Relaxed surfaces of LiBiF6 (R-3)

Miller indices refer to the conventional cell with roughly a = 5.1 Å, c = 13.9 Å. A slab's termination, or an adsorbate's site, needn't be the most stable one. Unless it was free, the lattice is the bulk crystal's, which may come from another functional.

A (01-12) slab (3 Bi, 18 F and 3 Li atoms), relaxed in r2SCAN+rVV10:
24
Lattice="4.9937 0 0 0 5.4719 0 0 0 25.5022" pbc="T T F"
F 3.177 2.532 7.177
F 0.821 1.669 8.515
F 1.514 4.429 8.468
Bi 2.46 2.733 8.996
Li 0.028 0.016 9.167
F 4.069 3.822 9.527
F 3.371 1.025 9.563
F 0.773 0.224 10.919
F 1.764 2.947 10.867
F 4.11 2.163 12.185
F 3.372 4.892 12.2
Bi 0 0.457 12.751
Li 2.497 3.193 12.751
F 1.622 1.494 13.303
F 0.883 4.224 13.317
F 4.221 0.69 14.583
F 3.229 3.439 14.635
F 1.623 5.361 15.94
F 0.925 2.564 15.976
Li 4.966 0.898 16.335
Bi 2.534 3.654 16.506
F 3.48 1.957 17.034
F 4.173 4.718 16.987
F 1.817 3.855 18.325

A (2-1-16) slab (7 Bi, 42 F and 7 Li atoms), relaxed in r2SCAN+rVV10:
56
Lattice="7.408 0 0 -3.3662 7.9674 0 0 0 27.5734" pbc="T T F"
F 5.524 2.465 7.122
F 4.664 5.207 7.252
F 3.031 3.215 8.326
Bi 4.985 3.742 8.522
Li 1.247 3.53 8.848
F -0.487 4.307 8.783
F -1.645 7.133 8.949
F 0.65 1.776 8.996
F 5.249 2.253 9.866
F 4.428 4.885 10.086
F 3.161 7.686 10.098
Bi 1.016 0.34 10.358
Li 4.742 0.478 10.469
F 2.871 1.094 10.604
F 1.687 3.96 10.636
F 0.699 6.568 10.72
F 0.369 1.586 11.795
F -0.827 4.417 11.81
F -2.029 6.921 11.777
Li 4.722 5.083 12.02
Bi 1.011 5.149 12.105
F 5.07 0.63 12.354
F 4.047 3.258 12.404
F 2.881 5.817 12.359
F 1.352 3.69 13.435
F 2.524 1.146 13.528
F 0.341 6.361 13.548
Li 0.676 1.85 13.787
Bi 4.38 1.85 13.787
F 6.235 2.555 14.046
F 5.052 5.307 14.026
F -0.001 0.011 14.138
F 4.712 0.443 15.17
F 3.69 3.071 15.219
F 2.512 5.851 15.214
Bi 4.382 6.519 15.468
Li 0.671 6.585 15.553
F 0.982 2.115 15.778
F 0.014 4.747 15.796
F -1.189 7.252 15.764
F 4.694 5.1 16.853
F 3.706 7.708 16.938
F 5.888 2.607 16.969
Li 4.017 3.223 17.105
Bi 0.336 3.36 17.215
F 2.232 3.982 17.475
F 0.965 6.783 17.488
F 3.51 1.447 17.707
F 0.701 1.925 18.577
F -0.37 4.535 18.625
Li 0.104 0.171 18.726
F -1.528 7.361 18.79
Bi 0.408 7.926 19.052
F 5.728 0.486 19.248
F 0.729 6.461 20.321
F 3.235 1.236 20.451

A (11-26) slab (7 Bi, 42 F and 7 Li atoms), relaxed in r2SCAN+rVV10:
56
Lattice="7.408 0 0 -3.3662 7.9674 0 0 0 28.593" pbc="T T F"
F 0.575 3.652 7.144
F -0.274 1.445 8.805
F -1.632 3.909 8.906
F -2.708 6.729 8.921
Bi 0.306 3.313 9.062
F 2.255 2.753 9.22
Li 4.048 3.326 9.435
F 0.887 5.205 9.462
F 3.672 4.731 10.607
F 2.477 7.268 10.645
F 4.689 2.03 10.653
Li 0.718 6.434 10.946
Bi 4.368 6.609 10.852
F 0.06 3.105 11.054
F -1.162 5.925 11.113
F 1.014 0.494 11.205
F 0.342 7.943 12.239
F 2.538 2.56 12.347
F 1.385 5.325 12.341
Li 0.667 1.91 12.51
Bi 4.379 1.824 12.629
F 6.253 1.152 12.839
F 4.063 6.359 12.821
F 5.049 3.685 12.951
F 1.358 0.694 14.01
F 0.351 3.265 13.953
F -0.845 5.82 14.031
Bi 1.013 5.123 14.297
Li 4.717 5.123 14.297
F 4.035 1.585 14.583
F 2.872 4.426 14.562
F 1.676 6.981 14.641
F 4.385 6.561 15.643
F 6.548 1.126 15.754
F 5.371 3.887 15.772
Bi 1.014 0.454 15.964
Li 4.726 0.368 16.083
F -0.511 7.686 16.246
F 0.642 4.921 16.252
F 1.685 2.303 16.354
F 4.379 1.784 17.388
F 3.189 4.321 17.48
F 1.967 7.141 17.539
Li 1.309 3.812 17.647
Bi 5.067 3.637 17.741
F 0.704 0.249 17.94
F -0.45 2.978 17.948
F -1.645 5.515 17.986
F 1.14 5.041 19.131
Li -2.022 6.92 19.158
F -0.229 7.492 19.373
Bi 1.721 6.933 19.531
F 4.735 3.517 19.672
F 3.659 6.337 19.687
F 5.667 0.833 19.788
F 1.452 6.593 21.449

A (11-20) slab (5 Bi, 30 F and 5 Li atoms), relaxed in r2SCAN+rVV10:
40
Lattice="5.4719 0 0 0.9146 7.3513 0 0 0 27.709" pbc="T T F"
F 4.906 3.345 7.076
F 2.173 3.197 7.891
F 6.142 5.662 8.151
Bi 5.931 3.717 8.71
Li 1.01 7.27 9.054
F 5.65 1.786 9.313
F 4.263 4.225 9.716
F 2.719 6.83 9.71
F 1.452 4.156 10.413
F 5.388 6.817 10.537
F 2.98 1.829 10.61
Li 3.181 3.688 11.269
Bi 2.748 0.01 11.4
F 3.405 5.51 12.102
F 1.008 0.565 12.219
F 4.874 3.128 12.244
F 2.153 3.135 12.935
F 3.752 0.558 13.042
F 6.123 5.531 13.11
Li 0 0 13.854
Bi 0.457 3.676 13.854
F 0.264 1.82 14.599
F 2.634 6.793 14.667
F 4.233 4.216 14.774
F 1.512 4.224 15.465
F 5.378 6.786 15.49
F 2.981 1.842 15.607
Bi 3.638 7.342 16.309
Li 3.206 3.663 16.44
F 3.406 5.522 17.099
F 0.999 0.535 17.172
F 4.935 3.196 17.296
F 3.668 0.522 17.999
F 2.124 3.126 17.993
F 0.736 5.565 18.396
Li 5.377 0.081 18.655
Bi 0.456 3.635 18.999
F 0.244 1.69 19.558
F 4.214 4.155 19.818
F 1.481 4.006 20.633

A (01-12) slab (5 Bi, 30 F and 5 Li atoms), relaxed in r2SCAN+rVV10 with the first 14 atoms held:
40
Lattice="4.9937 0 0 0 5.4719 0 0 0 32.8536" pbc="T T F"
F 1.631 1.486 13.297
F 0.883 4.218 13.306
F 4.246 0.68 14.597
F 3.245 3.428 14.581
F 0.866 2.622 15.881
F 1.614 5.362 15.871
Li 0 0.915 16.427
Bi 2.497 3.651 16.427
F 3.38 1.94 16.982
F 4.128 4.679 16.973
F 0.748 1.149 18.257
F 1.749 3.873 18.272
F 4.111 3.083 19.547
F 3.363 0.344 19.556
F 3.178 2.529 7.167
F 0.821 1.666 8.507
F 1.514 4.427 8.461
Bi 2.461 2.73 8.985
Li 0.03 0.015 9.169
F 4.068 3.82 9.52
F 3.37 1.024 9.556
F 0.77 0.225 10.921
F 1.761 2.946 10.856
F 4.115 2.162 12.182
F 3.37 4.899 12.195
Li 2.493 3.189 12.713
Bi 0 0.457 12.756
Bi 0 1.372 20.098
Li 2.501 4.112 20.14
F 1.624 2.403 20.658
F 0.879 5.139 20.671
F 4.224 1.604 21.932
F 3.233 4.355 21.998
F 1.624 0.806 23.298
F 0.926 3.481 23.334
Li 4.964 1.814 23.684
Bi 2.533 4.571 23.868
F 4.173 0.163 24.347
F 3.48 2.875 24.393
F 1.816 4.773 25.687
